Relaxed crystal structures

Li4Mn2(CN2)N2 (I4/mmm), relaxed in r2SCAN:
{"group": "I4/mmm", "cell": {"a": 3.522, "c": 18.89}, "sites": [["Li", "8g", 0, 0.5, 0.1177], ["Mn", "4d", 0, 0.5, 0.25], ["C", "2a", 0, 0, 0], ["N", "4e", 0, 0, 0.0649], ["N", "4e", 0, 0, 0.3115]]}

Li3Mn(CN2)N (P4/nmm), relaxed in r2SCAN:
{"group": "P4/nmm", "origin": 2, "cell": {"a": 3.544, "c": 13.859}, "sites": [["Li", "4f", 0.75, 0.25, 0.1802], ["Li", "2b", 0.75, 0.25, 0.5], ["Mn", "2a", 0.75, 0.25, 0], ["C", "2c", 0.25, 0.25, 0.6598], ["N", "2c", 0.25, 0.25, 0.0834], ["N", "2c", 0.25, 0.25, 0.7483], ["N", "2c", 0.25, 0.25, 0.5713]]}

Li2MgMnN2 (P4/nmm), relaxed in r2SCAN:
{"group": "P4/nmm", "origin": 2, "cell": {"a": 3.558, "c": 10}, "sites": [["Li", "4f", 0.75, 0.25, 0.2493], ["Mg", "2b", 0.75, 0.25, 0.5], ["Mn", "2a", 0.75, 0.25, 0], ["N", "2c", 0.25, 0.25, 0.1148], ["N", "2c", 0.25, 0.25, 0.6128]]}

Li9Mn2N2Cl7 (Immm), relaxed in r2SCAN:
{"group": "Immm", "cell": {"a": 3.457, "b": 3.715, "c": 48.522}, "sites": [["Li", "2a", 0, 0, 0], ["Li", "4i", 0, 0, 0.1057], ["Li", "4i", 0, 0, 0.2083], ["Li", "4i", 0, 0, 0.3408], ["Li", "4i", 0, 0, 0.4471], ["Mn", "4i", 0, 0, 0.2595], ["N", "4j", 0.5, 0, 0.2294], ["Cl", "2c", 0.5, 0.5, 0], ["Cl", "4i", 0, 0, 0.0529], ["Cl", "4i", 0, 0, 0.1585], ["Cl", "4i", 0, 0, 0.3941]]}
